Relaxed point defects in Zr3Au (Pm-3n)

Each is one defect in a periodic cell, named by the atoms that it adds and removes. Nearby atoms may have rearranged, and its site needn't be the most stable one. Unless it was free, the lattice is the bulk crystal's, which may come from another functional.

One interstitial O atom (Au16OZr48), relaxed in r2SCAN with the lattice free:
65
Lattice="11.0095 0 0 0 11.0624 0 0 0 11.0624" pbc="T T T"
Zr 5.462 2.745 1.329
Zr 10.987 2.745 1.36
Zr 0.015 8.277 1.37
Zr 5.525 8.277 1.366
Au 2.719 2.745 2.661
Au 8.271 2.745 2.74
Zr 1.388 5.517 2.747
Zr 4.143 5.528 2.737
Zr 6.898 5.518 2.748
Au 2.775 8.277 2.748
Zr 1.388 11.037 2.747
Zr 4.143 11.025 2.737
Zr 6.898 11.035 2.748
Zr 9.648 5.514 2.751
Au 8.286 8.277 2.751
Zr 9.648 11.039 2.751
Zr 5.594 2.745 4.038
Zr 0.032 2.745 4.126
Zr 0.036 8.277 4.135
Zr 5.556 8.277 4.122
Zr 2.693 1.264 5.519
Zr 8.254 1.352 5.519
O 4.143 2.745 5.519
Zr 8.254 4.139 5.519
Zr 2.693 4.227 5.519
Au 0.016 5.525 5.519
Au 5.568 5.604 5.519
Zr 2.825 6.935 5.519
Zr 8.309 6.905 5.519
Zr 2.825 9.618 5.519
Zr 8.309 9.649 5.519
Au 5.568 10.95 5.519
Au 0.016 11.028 5.519
Zr 0.032 2.745 6.913
Zr 0.036 8.277 6.904
Zr 5.556 8.277 6.917
Zr 5.594 2.745 7
Au 8.271 2.745 8.299
Zr 1.388 5.517 8.292
Zr 4.143 5.528 8.302
Zr 6.898 5.518 8.291
Zr 9.648 5.514 8.288
Au 2.775 8.277 8.291
Au 8.286 8.277 8.288
Zr 1.388 11.037 8.292
Zr 4.143 11.025 8.302
Zr 6.898 11.035 8.291
Zr 9.648 11.039 8.288
Au 2.719 2.745 8.378
Zr 5.462 2.745 9.709
Zr 10.987 2.745 9.679
Zr 0.015 8.277 9.668
Zr 5.525 8.277 9.673
Zr 2.731 1.348 11.051
Zr 8.25 1.361 11.051
Zr 2.731 4.143 11.051
Zr 8.25 4.13 11.051
Au 0 5.514 11.051
Au 5.512 5.517 11.051
Zr 2.762 6.899 11.051
Zr 8.272 6.894 11.051
Zr 2.762 9.655 11.051
Zr 8.272 9.659 11.051
Au 0 11.039 11.051
Au 5.512 11.036 11.051
